Relaxed structures from a DFT study of Pt on Si's site at the 30° Shockley partial in Si (Fd-3m)

They can include metastable forms and reference structures, such as a clean host or a free molecule. Learned potentials proposed many of the starting structures, and made any amorphous part.

The defect in the dipole's cell (PtSi575, charge +1, net moment 1 μB), relaxed in r2SCAN:
576
Lattice="20.5541 -18.8822 0.9265 19.5229 18.8822 -0.7957 0 0 15.3992" pbc="T T T"
Si 11.993 9.028 -0.316
Si 27.568 9.826 -0.269
Si 16.5 5.889 -0.153
Si 25.382 6.673 -0.184
Si 25.363 9.023 -0.19
Si 14.233 9.809 -0.202
Si 14.26 12.176 -0.179
Si 21.014 2.746 -0.053
Si 16.55 3.533 -0.088
Si 23.171 5.892 -0.132
Si 18.724 6.669 -0.127
Si 18.707 9.026 -0.141
Si 20.93 9.808 -0.138
Si 20.94 12.165 -0.108
Si 23.159 12.95 -0.134
Si 16.501 12.952 -0.116
Si 23.193 15.306 -0.067
Si 16.559 15.311 -0.042
Si 18.801 16.106 -0.018
Si 12.381 -0.411 0.141
Si 14.553 0.39 0.068
Si 21.118 0.393 0.054
Si 12.424 -2.778 0.267
Si 28.093 -6.663 0.417
Si 10.29 -6.034 0.434
Si 10.285 -3.725 0.436
Si 25.802 -2.763 0.375
Si 30.329 -5.841 0.511
Si 30.336 -3.451 0.453
Si 8.049 -6.724 0.553
Si 5.877 -2.773 0.67
Si 32.604 -2.721 0.831
Si 5.951 -0.392 0.849
Si 3.786 0.409 0.94
Si 39.547 -0.408 1.066
Si 37.354 0.397 1.118
Si 4.062 2.764 1.164
Si 6.331 3.529 1.245
Si 32.81 -0.379 1.272
Si 6.376 5.894 1.323
Si 33.107 3.605 1.426
Si 33.128 5.943 1.475
Si 8.626 6.645 1.522
Si 30.894 2.867 1.642
Si 28.698 6.713 1.601
Si 28.687 9.053 1.625
Si 10.877 9.837 1.583
Si 9.186 -0.624 1.718
Si 10.95 2.694 1.682
Si 13.136 5.879 1.681
Si 26.502 5.894 1.728
Si 15.357 9.03 1.737
Si 24.254 9.801 1.745
Si 24.36 2.71 1.808
Si 13.174 3.516 1.762
Si 26.546 3.537 1.78
Si 19.842 5.884 1.807
Si 15.367 6.668 1.757
Si 22.058 6.667 1.794
Si 22.038 9.02 1.783
Si 17.589 9.81 1.781
Si 17.607 12.169 1.812
Si 24.255 12.15 1.772
Si 19.837 12.954 1.827
Si 28.789 -0.405 1.937
Si 24.487 0.336 1.905
Si 17.678 2.745 1.86
Si 19.894 3.529 1.862
Si 19.886 15.311 1.9
Si 22.112 16.107 1.882
Si 15.599 -0.4 2.041
Si 22.264 -0.421 1.96
Si 11.247 0.368 2.038
Si 17.805 0.393 2.002
Si 17.96 -16.117 2.093
Si 20.187 -15.32 2.077
Si 20.173 -3.543 2.119
Si 15.727 -2.754 2.13
Si 22.392 -2.767 2.134
Si 20.237 -12.963 2.151
Si 15.818 -12.16 2.202
Si 22.467 -12.181 2.17
Si 15.819 -9.811 2.229
Si 22.485 -9.822 2.202
Si 18.036 -9.029 2.194
Si 18.013 -6.676 2.182
Si 24.71 -6.686 2.237
Si 13.571 -5.906 2.243
Si 20.231 -5.896 2.176
Si 13.528 -3.553 2.193
Si 30.868 0.605 2.235
Si 11.387 -9.067 2.345
Si 24.718 -9.048 2.252
Si 26.953 -5.941 2.335
Si 26.932 -3.588 2.284
Si 9.17 -2.883 2.328
Si 29.137 -2.722 2.315
Si 29.202 -9.854 2.41
Si 11.375 -6.728 2.369
Si 31.454 -6.664 2.47
Si 6.943 -5.955 2.498
Si 6.961 -3.617 2.545
Si 33.702 -5.908 2.664
Si 33.747 -3.544 2.74
Si 7.255 0.366 2.697
Si 36.012 -2.775 2.817
Si 2.714 -0.406 2.858
Si 0.523 0.399 2.91
Si 36.279 -0.419 3.034
Si 34.112 0.384 3.124
Si 7.476 2.706 3.153
Si 34.194 2.764 3.302
Si 32.026 6.716 3.42
Si 9.747 3.432 3.539
Si 29.787 3.715 3.534
Si 9.752 5.824 3.482
Si 29.786 6.024 3.537
Si 11.993 9.028 3.537
Si 11.988 6.648 3.58
Si 27.583 9.808 3.579
Si 14.317 2.736 3.728
Si 27.65 2.764 3.706
Si 16.494 5.884 3.699
Si 23.19 5.869 3.702
Si 18.72 6.667 3.723
Si 25.395 6.672 3.662
Si 18.706 9.024 3.708
Si 25.369 9.023 3.658
Si 14.231 9.813 3.651
Si 20.93 9.809 3.71
Si 14.254 12.182 3.677
Si 20.945 12.166 3.74
Si 16.495 12.955 3.74
Si 23.168 12.952 3.713
Si 27.689 0.397 3.839
Si 21.03 2.738 3.789
Si 16.543 3.527 3.765
Si 23.242 3.504 3.753
Si 16.547 15.314 3.817
Si 23.215 15.31 3.778
Si 18.786 16.107 3.838
Si 18.959 -0.401 3.913
Si 25.526 -0.424 3.9
Si 14.441 0.386 3.949
Si 21.167 0.389 3.901
Si 21.272 -16.116 3.995
Si 16.879 -15.315 4.04
Si 23.515 -15.323 4.022
Si 19.057 -2.753 4.033
Si 12.228 -0.428 4.048
Si 16.914 -12.959 4.109
Si 23.573 -12.964 4.098
Si 19.134 -12.174 4.085
Si 19.143 -9.818 4.116
Si 21.367 -9.038 4.123
Si 21.348 -6.682 4.11
Si 16.903 -5.893 4.108
Si 23.574 -5.907 4.144
Si 23.525 -3.552 4.081
Si 16.848 -3.541 4.055
Si 12.417 -2.774 4.124
Si 25.746 -2.766 4.135
Si 25.816 -12.192 4.166
Si 12.508 -9.835 4.241
Si 25.844 -9.825 4.192
Si 14.713 -9.03 4.163
Si 14.693 -6.681 4.156
Si 28.088 -9.059 4.316
Si 28.104 -6.684 4.283
Si 10.246 -5.915 4.291
Si 10.226 -3.554 4.299
Si 30.353 -3.46 4.302
Si 8.047 -6.726 4.404
Si 30.336 -5.849 4.359
Si 5.918 -2.791 4.512
Si 6.13 -0.429 4.637
Si 32.633 -2.737 4.662
Si 3.921 0.391 4.745
Si 30.922 0.604 4.702
Si 32.976 -0.404 5.022
Si 39.487 -0.407 4.954
Si 37.293 0.396 5.017
Si 4.081 2.755 5.003
Si 6.345 3.518 5.079
Si 33.13 3.612 5.248
Si 6.384 5.886 5.166
Si 33.138 5.949 5.32
Si 30.93 2.858 5.36
Si 8.631 6.64 5.372
Si 10.876 9.839 5.435
Si 10.921 2.682 5.548
Si 13.126 5.869 5.535
Si 28.698 6.722 5.5
Si 28.689 9.059 5.501
Si 13.158 3.501 5.617
Si 26.543 3.547 5.63
Si 26.501 5.899 5.586
Si 15.36 6.661 5.608
Si 22.066 6.654 5.63
Si 15.355 9.024 5.585
Si 22.041 9.011 5.624
Si 17.588 9.806 5.63
Si 24.255 9.797 5.593
Si 24.251 12.146 5.625
Si 28.981 -0.365 5.688
Si 17.687 2.743 5.704
Si 24.349 2.74 5.693
Si 19.903 3.526 5.708
Si 19.848 5.881 5.65
Si 17.611 12.165 5.658
Si 19.84 12.954 5.672
Si 19.894 15.312 5.742
Si 22.122 16.108 5.722
Si 15.636 -0.402 5.845
Si 17.834 0.393 5.823
Si 24.442 0.388 5.827
Si 20.178 -15.319 5.934
Si 22.251 -0.409 5.854
Si 17.949 -16.117 5.952
Si 20.233 -12.962 6.004
Si 15.824 -12.156 6.048
Si 22.463 -12.176 6.023
Si 18.037 -9.027 6.045
Si 18.013 -6.675 6.036
Si 20.23 -5.894 6.028
Si 13.535 -3.556 6.042
Si 20.174 -3.54 5.972
Si 15.732 -2.755 5.972
Si 22.39 -2.761 5.983
Si 11.092 0.349 5.989
Si 15.822 -9.807 6.079
Si 22.485 -9.817 6.052
Si 24.719 -9.038 6.103
Si 24.715 -6.675 6.083
Si 13.577 -5.908 6.085
Si 26.922 -3.52 6.092
Si 29.155 -2.694 6.142
Si 11.389 -9.067 6.171
Si 11.38 -6.73 6.171
Si 26.95 -5.888 6.165
Si 29.205 -9.861 6.266
Si 31.449 -6.66 6.326
Si 9.145 -2.873 6.305
Si 6.938 -5.959 6.351
Si 6.944 -3.622 6.423
Si 33.694 -5.9 6.523
Si 33.733 -3.533 6.606
Si 35.994 -2.765 6.677
Si 2.774 -0.404 6.656
Si 0.579 0.399 6.721
Si 7.091 0.394 6.651
Si 36.149 -0.401 6.929
Si 9.143 -0.621 6.961
Si 33.942 0.423 7.034
Si 7.447 2.724 7.024
Si 34.156 2.784 7.16
Si 9.745 5.83 7.339
Si 32.031 6.718 7.267
Si 9.731 3.441 7.397
Si 29.852 3.543 7.368
Si 29.833 5.905 7.379
Si 11.984 6.649 7.432
Si 11.993 9.029 7.386
Si 27.569 9.827 7.429
Si 27.662 2.766 7.547
Si 16.501 5.888 7.545
Si 25.385 6.672 7.515
Si 25.364 9.022 7.509
Si 14.233 9.809 7.499
Si 14.259 12.176 7.522
Si 27.85 0.42 7.627
Si 14.333 2.736 7.573
Si 21.021 2.74 7.646
Si 16.552 3.532 7.61
Si 23.227 3.532 7.609
Si 23.175 5.885 7.562
Si 18.726 6.668 7.569
Si 18.708 9.025 7.557
Si 20.931 9.808 7.553
Si 20.94 12.165 7.587
Si 23.16 12.95 7.564
Si 16.501 12.953 7.584
Si 23.194 15.306 7.632
Si 25.642 -0.399 7.727
Si 16.559 15.312 7.658
Si 18.8 16.107 7.682
Si 21.286 -16.116 7.838
Si 12.384 -0.411 7.841
Si 18.918 -0.4 7.78
Si 14.558 0.39 7.768
Si 21.121 0.388 7.759
Si 16.859 -15.317 7.896
Si 23.527 -15.324 7.863
Si 23.579 -12.965 7.942
Si 19.13 -12.174 7.937
Si 16.842 -3.538 7.908
Si 23.534 -3.538 7.925
Si 19.05 -2.752 7.884
Si 16.907 -12.959 7.961
Si 25.822 -12.194 8.01
Si 19.145 -9.817 7.966
Si 25.845 -9.825 8.038
Si 14.708 -9.032 8.014
Si 21.369 -9.033 7.973
Si 14.683 -6.683 8.009
Si 21.355 -6.676 7.959
Si 16.894 -5.892 7.96
Si 23.581 -5.895 7.99
Si 12.425 -2.778 7.967
Si 25.758 -2.746 7.973
Si 12.495 -9.818 8.092
Si 28.089 -6.66 8.12
Si 10.29 -6.034 8.133
Si 10.286 -3.725 8.136
Si 28.082 -9.041 8.159
Si 30.324 -5.836 8.21
Si 30.33 -3.444 8.151
Si 8.05 -6.724 8.252
Si 5.878 -2.773 8.369
Si 32.6 -2.717 8.53
Si 5.951 -0.392 8.548
Si 3.786 0.41 8.64
Si 39.545 -0.407 8.767
Si 37.353 0.398 8.818
Si 4.062 2.764 8.864
Si 6.331 3.53 8.945
Si 32.82 -0.375 8.972
Si 6.376 5.896 9.024
Si 33.116 3.612 9.127
Si 33.135 5.95 9.175
Si 8.623 6.652 9.226
Si 30.908 2.878 9.342
Si 28.703 6.721 9.299
Si 28.691 9.059 9.325
Si 10.875 9.842 9.284
Si 9.187 -0.624 9.417
Si 10.951 2.693 9.382
Si 13.137 5.879 9.381
Si 26.508 5.901 9.428
Si 15.359 9.029 9.436
Si 24.255 9.803 9.442
Si 24.353 2.753 9.534
Si 13.175 3.516 9.461
Si 26.551 3.548 9.475
Si 19.842 5.885 9.503
Si 15.368 6.668 9.456
Si 22.055 6.679 9.48
Si 22.037 9.028 9.476
Si 17.591 9.809 9.48
Si 17.608 12.169 9.51
Si 24.255 12.152 9.471
Si 19.838 12.952 9.524
Si 28.834 -0.376 9.635
Si 24.477 0.401 9.632
Si 17.68 2.744 9.558
Si 19.895 3.53 9.558
Si 19.887 15.31 9.598
Si 22.112 16.107 9.581
Si 15.604 -0.4 9.744
Si 22.278 -0.4 9.676
Si 11.248 0.367 9.738
Si 17.811 0.393 9.704
Si 17.961 -16.116 9.793
Si 20.187 -15.319 9.777
Si 20.182 -3.535 9.819
Si 15.73 -2.753 9.831
Si 22.399 -2.752 9.828
Si 20.238 -12.962 9.851
Si 15.823 -12.155 9.902
Si 22.468 -12.178 9.87
Si 15.823 -9.807 9.929
Si 22.486 -9.818 9.901
Si 18.039 -9.025 9.894
Si 18.017 -6.672 9.882
Si 24.71 -6.676 9.932
Si 13.574 -5.904 9.943
Si 20.235 -5.889 9.875
Si 13.531 -3.551 9.894
Si 26.902 -3.517 9.944
Si 30.893 0.617 9.948
Si 11.39 -9.062 10.045
Si 24.719 -9.039 9.951
Si 26.939 -5.882 10.017
Si 9.171 -2.883 10.027
Si 29.127 -2.701 10.006
Si 29.198 -9.844 10.114
Si 11.378 -6.724 10.07
Si 31.45 -6.658 10.169
Si 6.944 -5.954 10.196
Si 6.962 -3.616 10.244
Si 33.699 -5.905 10.364
Si 33.745 -3.541 10.437
Si 7.256 0.365 10.397
Si 36.012 -2.774 10.516
Si 2.714 -0.406 10.558
Si 0.523 0.399 10.61
Si 36.283 -0.419 10.738
Si 34.115 0.384 10.827
Si 7.477 2.706 10.852
Si 34.197 2.764 11.002
Si 32.031 6.721 11.119
Si 9.748 3.433 11.238
Si 29.793 3.726 11.231
Si 9.753 5.825 11.18
Si 29.79 6.033 11.235
Si 11.994 9.029 11.235
Si 11.988 6.648 11.279
Si 14.232 9.813 11.349
Si 27.585 9.814 11.279
Si 14.318 2.736 11.427
Si 27.657 2.776 11.403
Si 23.218 3.568 11.43
Si 16.495 5.884 11.397
Si 23.177 5.913 11.401
Si 18.72 6.667 11.421
Si 25.394 6.683 11.359
Si 18.707 9.025 11.407
Si 25.37 9.032 11.357
Si 20.93 9.809 11.409
Si 14.254 12.182 11.375
Si 20.946 12.167 11.439
Si 16.496 12.954 11.439
Si 23.168 12.952 11.412
Si 27.703 0.409 11.53
Si 21.025 2.75 11.493
Si 16.543 3.527 11.463
Si 16.547 15.313 11.516
Si 23.215 15.31 11.477
Si 18.787 16.106 11.537
Si 18.967 -0.394 11.624
Si 25.532 -0.383 11.619
Si 14.441 0.387 11.648
Si 21.176 0.399 11.597
Si 21.273 -16.115 11.696
Si 16.882 -15.314 11.742
Si 23.516 -15.321 11.722
Si 19.065 -2.746 11.734
Si 12.228 -0.428 11.747
Si 16.916 -12.957 11.809
Si 23.574 -12.961 11.798
Si 19.136 -12.171 11.785
Si 19.146 -9.814 11.816
Si 21.37 -9.031 11.822
Si 21.353 -6.674 11.809
Si 16.908 -5.889 11.808
Si 23.578 -5.894 11.84
Si 16.855 -3.536 11.756
Si 23.53 -3.537 11.777
Si 12.418 -2.774 11.824
Si 25.743 -2.728 11.834
Si 25.817 -12.186 11.866
Si 12.511 -9.83 11.941
Si 25.843 -9.817 11.89
Si 14.716 -9.026 11.863
Si 14.696 -6.677 11.856
Si 28.079 -9.029 12.014
Si 28.089 -6.64 11.971
Si 10.247 -5.913 11.991
Si 10.226 -3.552 11.999
Si 30.347 -3.449 11.991
Si 8.048 -6.722 12.104
Si 30.331 -5.837 12.057
Si 5.918 -2.792 12.212
Si 6.131 -0.429 12.336
Si 32.631 -2.736 12.36
Si 3.922 0.391 12.444
Si 30.931 0.617 12.406
Si 32.978 -0.407 12.728
Si 39.489 -0.408 12.655
Si 37.295 0.396 12.72
Si 4.082 2.756 12.703
Si 6.345 3.519 12.778
Si 33.133 3.612 12.947
Si 6.385 5.888 12.863
Si 33.138 5.95 13.02
Si 30.928 2.865 13.061
Si 8.631 6.645 13.067
Si 10.876 9.841 13.132
Si 10.922 2.68 13.246
Si 13.127 5.869 13.234
Si 28.7 6.729 13.198
Si 28.69 9.065 13.2
Si 13.158 3.501 13.315
Si 26.541 3.565 13.318
Si 26.503 5.916 13.284
Si 15.361 6.661 13.307
Si 22.059 6.668 13.336
Si 15.356 9.024 13.284
Si 22.037 9.021 13.33
Si 17.589 9.805 13.329
Si 24.253 9.799 13.294
Si 24.251 12.148 13.326
Si 28.976 -0.365 13.394
Si 17.683 2.747 13.405
Si 24.325 2.821 13.365
Si 19.897 3.532 13.407
Si 19.844 5.886 13.352
Si 17.611 12.165 13.357
Si 19.841 12.952 13.372
Si 19.894 15.31 13.441
Si 22.122 16.107 13.422
Si 15.633 -0.4 13.546
Si 17.829 0.395 13.522
Si 24.461 0.501 13.522
Si 20.18 -15.318 13.635
Si 22.277 -0.386 13.566
Si 17.951 -16.116 13.653
Si 20.235 -12.96 13.704
Si 15.826 -12.153 13.748
Si 22.465 -12.172 13.723
Si 18.041 -9.022 13.745
Si 18.019 -6.668 13.737
Si 20.239 -5.883 13.727
Si 13.536 -3.555 13.742
Si 20.19 -3.527 13.673
Si 15.734 -2.753 13.671
Si 22.412 -2.739 13.684
Si 11.091 0.349 13.688
Si 15.824 -9.804 13.779
Si 22.488 -9.811 13.751
Si 24.722 -9.032 13.804
Si 24.717 -6.665 13.781
Si 13.578 -5.907 13.785
Si 26.92 -3.467 13.8
Si 29.164 -2.692 13.848
Si 11.391 -9.065 13.87
Si 11.381 -6.728 13.871
Si 26.943 -5.86 13.878
Si 29.203 -9.853 13.957
Si 31.448 -6.659 14.021
Si 9.144 -2.873 14.005
Si 6.937 -5.958 14.051
Si 6.944 -3.621 14.123
Si 33.693 -5.901 14.221
Si 33.733 -3.533 14.304
Si 35.994 -2.767 14.376
Si 2.775 -0.405 14.355
Si 0.581 0.398 14.42
Si 7.09 0.394 14.35
Si 36.15 -0.403 14.63
Si 9.142 -0.62 14.661
Si 33.94 0.42 14.738
Si 7.447 2.724 14.723
Si 34.154 2.781 14.861
Si 9.746 5.83 15.034
Si 32.023 6.707 14.967
Si 9.732 3.441 15.094
Si 29.839 3.522 15.065
Si 29.818 5.894 15.077
Si 11.984 6.648 15.13
Si 27.623 2.749 15.241
Si 27.793 0.394 15.322
Si 14.331 2.737 15.274
Si 23.219 3.538 15.312
Pt 25.587 -0.452 15.374
Si 21.287 -16.116 15.538
Si 18.914 -0.399 15.477
Si 16.858 -15.317 15.596
Si 23.528 -15.324 15.562
Si 23.58 -12.964 15.641
Si 19.132 -12.172 15.637
Si 16.842 -3.538 15.606
Si 23.546 -3.516 15.631
Si 19.052 -2.75 15.582
Si 16.908 -12.958 15.661
Si 25.823 -12.195 15.709
Si 19.147 -9.812 15.666
Si 25.846 -9.825 15.736
Si 14.705 -9.036 15.714
Si 21.375 -9.028 15.673
Si 14.682 -6.685 15.708
Si 21.36 -6.666 15.659
Si 16.894 -5.892 15.659
Si 23.595 -5.89 15.693
Si 12.489 -9.825 15.791
Si 28.085 -9.046 15.854
